Relaxed structures from a DFT study of SF6 adsorbed on hydroxylated hexagonal La2O3(0001), with 10.0 OH per nm²

They can include metastable forms and reference structures, such as a clean host or a free molecule. Learned potentials proposed many of the starting structures, and made any amorphous part.

A slab (F6H12La36O60S), relaxed in r2SCAN+rVV10 with the first 45 atoms held:
115
Lattice="11.7859 0 0 -5.893 10.2069 0 0 0 33" pbc="T T F"
O 1.963 1.134 5
O 5.891 1.134 5
O 9.82 1.134 5
O -0.001 4.536 5
O 3.927 4.536 5
O 7.856 4.536 5
O -1.966 7.938 5
O 1.963 7.938 5
O 5.891 7.938 5
La -0.001 2.267 5.603
La 3.928 2.267 5.603
La 7.856 2.267 5.603
La -1.965 5.67 5.603
La 1.963 5.67 5.603
La 5.892 5.67 5.603
La -3.93 9.072 5.603
La -0.001 9.072 5.603
La 3.928 9.072 5.603
O 3.926 0 7.106
O 7.855 0 7.106
O 11.784 0 7.106
O 1.962 3.402 7.106
O 5.891 3.402 7.106
O 9.82 3.402 7.106
O -0.002 6.805 7.106
O 3.926 6.805 7.106
O 7.855 6.805 7.106
La 1.96 1.131 8.585
La 5.888 1.131 8.585
La 9.817 1.131 8.585
La -0.005 4.533 8.585
La 3.924 4.533 8.585
La 7.853 4.533 8.585
La -1.969 7.936 8.585
La 1.96 7.936 8.585
La 5.888 7.936 8.585
O -0.004 2.265 9.241
O 3.924 2.265 9.241
O 7.853 2.265 9.241
O -1.968 5.668 9.241
O 1.96 5.668 9.241
O 5.889 5.668 9.241
O -3.933 9.07 9.241
O -0.004 9.07 9.241
O 3.924 9.07 9.241
O 5.878 1.051 11.009
O 1.89 1.155 11.037
O 9.891 1.182 11.047
O 5.885 7.936 10.963
O 3.971 4.568 11.112
O 7.78 4.572 11.081
O -1.911 7.878 11.121
O 1.943 7.909 11.13
O -0.003 4.558 11.254
La 3.903 2.211 11.677
La 7.85 2.221 11.688
La 2.04 5.646 11.747
La 5.886 5.783 11.735
La -3.959 9.07 11.743
La 0.001 9.077 11.661
La 3.989 9.115 11.746
La 0.003 2.248 11.801
La -2.065 5.631 11.751
O 5.836 2.775 13.216
O 6.049 9.869 13.246
O 2.462 3.162 13.323
O -4.039 7.129 13.304
O 4.048 7.287 13.311
O 3.633 0.128 13.404
O 8.141 0.26 13.395
O 9.171 3.262 13.351
H 5.881 3.65 13.679
O 0.05 8.676 13.994
O 1.74 5.797 14.131
O -1.656 5.854 14.122
O 5.848 5.191 14.235
O -0.108 2.352 14.352
La 1.915 1.258 14.688
La 5.895 7.817 14.741
La 5.891 0.779 14.775
La 3.682 4.562 14.85
La 8.065 4.737 14.817
La 9.61 1.428 14.868
La -1.987 8.013 14.914
La 2.109 7.989 14.892
La 0.006 4.625 15.165
O 4.125 2.226 15.71
O 7.389 2.517 15.736
O 4.308 9.421 15.753
O -4.081 9.374 15.884
O 3.907 6.588 16.223
O 7.931 6.672 16.337
O 0.08 6.882 16.276
O 1.878 3.616 16.424
O -1.917 3.65 16.396
O 1.686 9.919 16.4
H 3.806 9.377 16.577
O -1.123 9.649 16.563
H 3.942 2.256 16.654
H 7.5 2.255 16.656
H -4.056 8.822 16.672
H 0.954 9.768 17.017
H -1.869 10.076 16.993
H -0.031 7.36 17.103
F 0.023 1.315 17.185
H 3.889 6.697 17.178
H 9.63 3.643 17.326
H 7.987 6.528 17.285
H 1.932 3.624 17.383
F 5.933 9.708 18.486
F 10.215 1.023 18.706
S 0.005 1.052 18.735
F 1.582 1.086 18.757
F -0.029 2.607 18.994
F -0.014 0.8 20.289

A slab (F6H12La36O60S), relaxed in r2SCAN+rVV10 with the first 45 atoms held:
115
Lattice="11.7859 0 0 -5.893 10.2069 0 0 0 33" pbc="T T F"
O 1.963 1.134 5
O 5.891 1.134 5
O 9.82 1.134 5
O -0.001 4.536 5
O 3.927 4.536 5
O 7.856 4.536 5
O -1.966 7.938 5
O 1.963 7.938 5
O 5.891 7.938 5
La -0.001 2.267 5.603
La 3.928 2.267 5.603
La 7.856 2.267 5.603
La -1.965 5.67 5.603
La 1.963 5.67 5.603
La 5.892 5.67 5.603
La -3.93 9.072 5.603
La -0.001 9.072 5.603
La 3.928 9.072 5.603
O 3.926 0 7.106
O 7.855 0 7.106
O 11.784 0 7.106
O 1.962 3.402 7.106
O 5.891 3.402 7.106
O 9.82 3.402 7.106
O -0.002 6.805 7.106
O 3.926 6.805 7.106
O 7.855 6.805 7.106
La 1.96 1.131 8.585
La 5.888 1.131 8.585
La 9.817 1.131 8.585
La -0.005 4.533 8.585
La 3.924 4.533 8.585
La 7.853 4.533 8.585
La -1.969 7.936 8.585
La 1.96 7.936 8.585
La 5.888 7.936 8.585
O -0.004 2.265 9.241
O 3.924 2.265 9.241
O 7.853 2.265 9.241
O -1.968 5.668 9.241
O 1.96 5.668 9.241
O 5.889 5.668 9.241
O -3.933 9.07 9.241
O -0.004 9.07 9.241
O 3.924 9.07 9.241
O 5.881 1.047 11.011
O 1.892 1.16 11.041
O 9.889 1.18 11.046
O 5.886 7.935 10.963
O 3.976 4.57 11.106
O 7.78 4.574 11.081
O -1.918 7.879 11.124
O 1.941 7.902 11.131
O -0.003 4.564 11.253
La 3.909 2.213 11.677
La 7.85 2.221 11.683
La 5.887 5.784 11.739
La -3.964 9.075 11.748
La 0 9.07 11.659
La 3.986 9.111 11.746
La 0 2.252 11.791
La -2.067 5.63 11.756
La 2.044 5.641 11.752
O 5.851 2.773 13.213
O 6.014 9.871 13.25
O 2.498 3.182 13.328
O 9.176 3.262 13.339
O -4.047 7.151 13.312
O 4.05 7.281 13.319
O 3.628 0.135 13.407
O 8.148 0.231 13.39
H 5.879 3.647 13.68
O 0.036 8.665 13.992
O -1.677 5.845 14.134
O 1.734 5.799 14.14
O 5.851 5.186 14.245
O -0.088 2.373 14.321
La 1.931 1.289 14.696
La 5.893 7.828 14.748
La 5.896 0.769 14.763
La 9.652 1.409 14.83
La 8.064 4.707 14.834
La 3.683 4.578 14.866
La -2.007 8.011 14.917
La 2.102 7.994 14.891
La -0.002 4.632 15.175
O 4.159 2.244 15.708
O 7.443 2.457 15.716
O 4.33 9.443 15.8
O -4.096 9.402 15.895
O 3.875 6.61 16.235
O 7.935 6.664 16.324
O 0.067 6.882 16.282
O 1.847 3.535 16.398
O -1.896 3.614 16.392
O 1.656 9.894 16.413
H 7.553 2.128 16.616
H 3.813 9.395 16.614
O -1.141 9.659 16.56
H 4.004 2.218 16.656
H -4.092 8.912 16.722
H 0.913 9.734 17.012
H -1.893 10.077 16.988
H -0.039 7.361 17.109
F 5.814 4.47 17.196
H 3.862 6.756 17.184
H 9.626 3.561 17.314
H -3.774 6.57 17.277
H 1.931 3.488 17.354
F 5.825 2.667 18.506
F 4.233 4.208 18.74
S 5.811 4.222 18.748
F 7.39 4.236 18.749
F 5.797 5.777 18.995
F 5.81 3.979 20.301

A slab (F6H12La36O60S), relaxed in r2SCAN+rVV10 with the first 45 atoms held:
115
Lattice="11.7859 0 0 -5.893 10.2069 0 0 0 33" pbc="T T F"
O 1.963 1.134 5
O 5.891 1.134 5
O 9.82 1.134 5
O -0.001 4.536 5
O 3.927 4.536 5
O 7.856 4.536 5
O -1.966 7.938 5
O 1.963 7.938 5
O 5.891 7.938 5
La -0.001 2.267 5.603
La 3.928 2.267 5.603
La 7.856 2.267 5.603
La -1.965 5.67 5.603
La 1.963 5.67 5.603
La 5.892 5.67 5.603
La -3.93 9.072 5.603
La -0.001 9.072 5.603
La 3.928 9.072 5.603
O 3.926 0 7.106
O 7.855 0 7.106
O 11.784 0 7.106
O 1.962 3.402 7.106
O 5.891 3.402 7.106
O 9.82 3.402 7.106
O -0.002 6.805 7.106
O 3.926 6.805 7.106
O 7.855 6.805 7.106
La 1.96 1.131 8.585
La 5.888 1.131 8.585
La 9.817 1.131 8.585
La -0.005 4.533 8.585
La 3.924 4.533 8.585
La 7.853 4.533 8.585
La -1.969 7.936 8.585
La 1.96 7.936 8.585
La 5.888 7.936 8.585
O -0.004 2.265 9.241
O 3.924 2.265 9.241
O 7.853 2.265 9.241
O -1.968 5.668 9.241
O 1.96 5.668 9.241
O 5.889 5.668 9.241
O -3.933 9.07 9.241
O -0.004 9.07 9.241
O 3.924 9.07 9.241
O 5.881 1.046 11.011
O 1.892 1.161 11.042
O 9.889 1.18 11.045
O 5.887 7.936 10.963
O 3.977 4.57 11.104
O 7.78 4.574 11.081
O -1.919 7.879 11.124
O 1.941 7.901 11.131
O -0.003 4.564 11.252
La 3.911 2.213 11.677
La 7.85 2.221 11.682
La 5.887 5.785 11.739
La -3.965 9.076 11.748
La 0 9.07 11.659
La 3.985 9.11 11.746
La -0.001 2.253 11.79
La -2.066 5.63 11.757
La 2.045 5.641 11.752
O 5.853 2.772 13.213
O 2.505 3.185 13.329
O 9.178 3.262 13.336
O -4.047 7.157 13.313
O 4.051 7.277 13.317
O 6.007 9.872 13.251
O 3.628 0.137 13.407
O 8.149 0.228 13.389
H 5.88 3.647 13.679
O 0.035 8.663 13.991
O -1.679 5.843 14.135
O 1.734 5.798 14.141
O 5.854 5.185 14.244
O -0.083 2.377 14.317
La 1.935 1.294 14.697
La 5.893 7.83 14.749
La 5.898 0.767 14.761
La 9.659 1.407 14.824
La 8.066 4.703 14.837
La 3.686 4.58 14.866
La -2.01 8.011 14.916
La 2.102 7.994 14.89
La -0.001 4.635 15.18
O 4.165 2.246 15.709
O 7.451 2.449 15.713
O 4.328 9.444 15.804
O -4.098 9.405 15.893
O 3.877 6.61 16.235
O 7.938 6.662 16.322
O 0.067 6.884 16.284
O 1.848 3.53 16.396
O -1.893 3.61 16.392
O 1.653 9.89 16.415
H 7.559 2.107 16.609
H 3.806 9.4 16.615
O -1.142 9.658 16.559
H 4.013 2.217 16.657
H -4.095 8.927 16.727
H 0.907 9.727 17.011
H -1.891 10.079 16.989
H -0.039 7.365 17.109
F 5.827 4.468 17.17
H 3.864 6.764 17.183
H 9.621 3.549 17.31
H -3.766 6.58 17.276
H 1.936 3.48 17.351
F 5.857 2.675 18.492
F 4.253 4.204 18.719
S 5.83 4.231 18.723
F 7.409 4.259 18.721
F 5.804 5.788 18.959
F 5.835 4 20.278

A slab (F6H12La36O60S), relaxed in r2SCAN+rVV10 with the first 45 atoms held:
115
Lattice="11.7859 0 0 -5.893 10.2069 0 0 0 33" pbc="T T F"
O 1.963 1.134 5
O 5.891 1.134 5
O 9.82 1.134 5
O -0.001 4.536 5
O 3.927 4.536 5
O 7.856 4.536 5
O -1.966 7.938 5
O 1.963 7.938 5
O 5.891 7.938 5
La -0.001 2.267 5.603
La 3.928 2.267 5.603
La 7.856 2.267 5.603
La -1.965 5.67 5.603
La 1.963 5.67 5.603
La 5.892 5.67 5.603
La -3.93 9.072 5.603
La -0.001 9.072 5.603
La 3.928 9.072 5.603
O 3.926 0 7.106
O 7.855 0 7.106
O 11.784 0 7.106
O 1.962 3.402 7.106
O 5.891 3.402 7.106
O 9.82 3.402 7.106
O -0.002 6.805 7.106
O 3.926 6.805 7.106
O 7.855 6.805 7.106
La 1.96 1.131 8.585
La 5.888 1.131 8.585
La 9.817 1.131 8.585
La -0.005 4.533 8.585
La 3.924 4.533 8.585
La 7.853 4.533 8.585
La -1.969 7.936 8.585
La 1.96 7.936 8.585
La 5.888 7.936 8.585
O -0.004 2.265 9.241
O 3.924 2.265 9.241
O 7.853 2.265 9.241
O -1.968 5.668 9.241
O 1.96 5.668 9.241
O 5.889 5.668 9.241
O -3.933 9.07 9.241
O -0.004 9.07 9.241
O 3.924 9.07 9.241
O 5.881 1.046 11.011
O 1.892 1.161 11.042
O 9.89 1.18 11.045
O 5.887 7.936 10.963
O 3.977 4.57 11.105
O 7.78 4.574 11.081
O -1.919 7.879 11.124
O 1.941 7.901 11.131
O -0.002 4.564 11.252
La 3.911 2.213 11.677
La 7.85 2.221 11.682
La 5.887 5.785 11.739
La -3.965 9.077 11.748
La 0 9.07 11.659
La 3.985 9.11 11.746
La 0 2.253 11.79
La -2.066 5.629 11.756
La 2.045 5.641 11.752
O 5.854 2.772 13.213
O 2.506 3.185 13.33
O 9.178 3.262 13.336
O -4.046 7.157 13.314
O 4.051 7.278 13.318
O 6.007 9.872 13.251
O 3.628 0.136 13.407
O 8.149 0.229 13.389
H 5.88 3.647 13.679
O 0.036 8.664 13.991
O -1.678 5.843 14.135
O 1.735 5.798 14.141
O 5.854 5.185 14.243
O -0.082 2.378 14.318
La 1.936 1.294 14.698
La 5.893 7.83 14.749
La 5.898 0.767 14.761
La 9.659 1.407 14.824
La 8.066 4.704 14.835
La 3.686 4.58 14.867
La -2.01 8.011 14.915
La 2.102 7.994 14.89
La -0.001 4.635 15.18
O 4.166 2.246 15.709
O 7.451 2.45 15.714
O 4.328 9.444 15.803
O -4.098 9.404 15.893
O 3.877 6.61 16.235
O -3.847 6.663 16.322
O 0.067 6.884 16.283
O 1.848 3.531 16.397
O -1.893 3.61 16.391
O 1.653 9.889 16.415
H 7.559 2.11 16.61
H 3.805 9.401 16.614
O -1.143 9.658 16.559
H 4.018 2.216 16.658
H -4.093 8.923 16.725
H 0.906 9.726 17.011
H -1.892 10.077 16.99
H -0.041 7.367 17.108
F 5.827 4.471 17.17
H 3.865 6.766 17.182
H 9.62 3.55 17.31
H -3.765 6.578 17.276
H 1.94 3.481 17.351
F 5.853 2.682 18.5
F 4.255 4.219 18.725
S 5.833 4.24 18.725
F 7.412 4.261 18.719
F 5.814 5.798 18.955
F 5.84 4.014 20.28

A slab (F6H12La36O60S), relaxed in r2SCAN+rVV10 with the first 45 atoms held:
115
Lattice="11.7859 0 0 -5.893 10.2069 0 0 0 33" pbc="T T F"
O 1.963 1.134 5
O 5.891 1.134 5
O 9.82 1.134 5
O -0.001 4.536 5
O 3.927 4.536 5
O 7.856 4.536 5
O -1.966 7.938 5
O 1.963 7.938 5
O 5.891 7.938 5
La -0.001 2.267 5.603
La 3.928 2.267 5.603
La 7.856 2.267 5.603
La -1.965 5.67 5.603
La 1.963 5.67 5.603
La 5.892 5.67 5.603
La -3.93 9.072 5.603
La -0.001 9.072 5.603
La 3.928 9.072 5.603
O 3.926 0 7.106
O 7.855 0 7.106
O 11.784 0 7.106
O 1.962 3.402 7.106
O 5.891 3.402 7.106
O 9.82 3.402 7.106
O -0.002 6.805 7.106
O 3.926 6.805 7.106
O 7.855 6.805 7.106
La 1.96 1.131 8.585
La 5.888 1.131 8.585
La 9.817 1.131 8.585
La -0.005 4.533 8.585
La 3.924 4.533 8.585
La 7.853 4.533 8.585
La -1.969 7.936 8.585
La 1.96 7.936 8.585
La 5.888 7.936 8.585
O -0.004 2.265 9.241
O 3.924 2.265 9.241
O 7.853 2.265 9.241
O -1.968 5.668 9.241
O 1.96 5.668 9.241
O 5.889 5.668 9.241
O -3.933 9.07 9.241
O -0.004 9.07 9.241
O 3.924 9.07 9.241
O 5.897 1.063 11.005
O 9.816 1.135 10.952
O 1.929 1.161 10.991
O 5.903 7.968 10.991
O -0.016 4.591 11.127
O -1.941 7.92 11.146
O 1.921 7.882 11.118
O 3.969 4.552 11.196
O 7.822 4.57 11.166
La -0.047 2.228 11.68
La 3.94 2.174 11.66
La 7.885 2.223 11.677
La 0.015 9.078 11.675
La 3.953 9.082 11.728
La -2.014 5.648 11.777
La 1.996 5.634 11.758
La 5.901 5.806 11.784
La -3.965 9.121 11.769
O 11.579 0.121 13.177
O 5.917 2.792 13.199
O 2.304 3.278 13.164
O 8.135 0.087 13.335
O 9.551 3.071 13.282
O -4.079 7.239 13.289
O 4.09 7.171 13.326
O 3.615 0.286 13.382
H 5.901 3.65 13.699
O 0.994 3.087 13.785
O -0.043 8.664 13.993
O -1.68 5.779 14.175
O 1.677 5.822 14.182
O 5.932 5.164 14.305
La 9.858 1.147 14.625
La 5.915 0.777 14.778
La 8.163 4.55 14.869
La 3.699 4.73 14.863
La 5.9 7.632 14.891
La -2.077 7.98 14.947
La 2.034 8.005 14.93
La 2.135 1.334 15.008
La 0 4.691 15.464
O 7.762 2.256 15.634
O 4.336 2.46 15.646
O -4.219 9.295 15.583
O 4.236 9.278 15.79
F -0.115 2.074 15.873
O 7.843 6.577 16.206
O 3.933 6.588 16.302
O 0.043 6.981 16.329
O -1.428 9.845 16.384
H 7.79 1.879 16.523
O 2.089 3.903 16.457
H -4.257 9.217 16.549
O 1.455 9.817 16.452
H 4.132 2.342 16.584
O -2.062 4.19 16.651
H 3.97 9.177 16.711
H 3.891 0.057 17.039
H 0.699 9.594 17.013
H 2.103 3.318 17.224
H 7.967 6.476 17.155
H -0.026 7.255 17.248
H 3.857 6.531 17.258
F 2.415 1.256 17.401
H -2.051 3.589 17.4
F -5.16 9.123 18.216
S 0.401 0.65 18.39
F 0.092 2.247 18.767
F 10.847 0.239 19.139
F 1.318 0.584 19.644
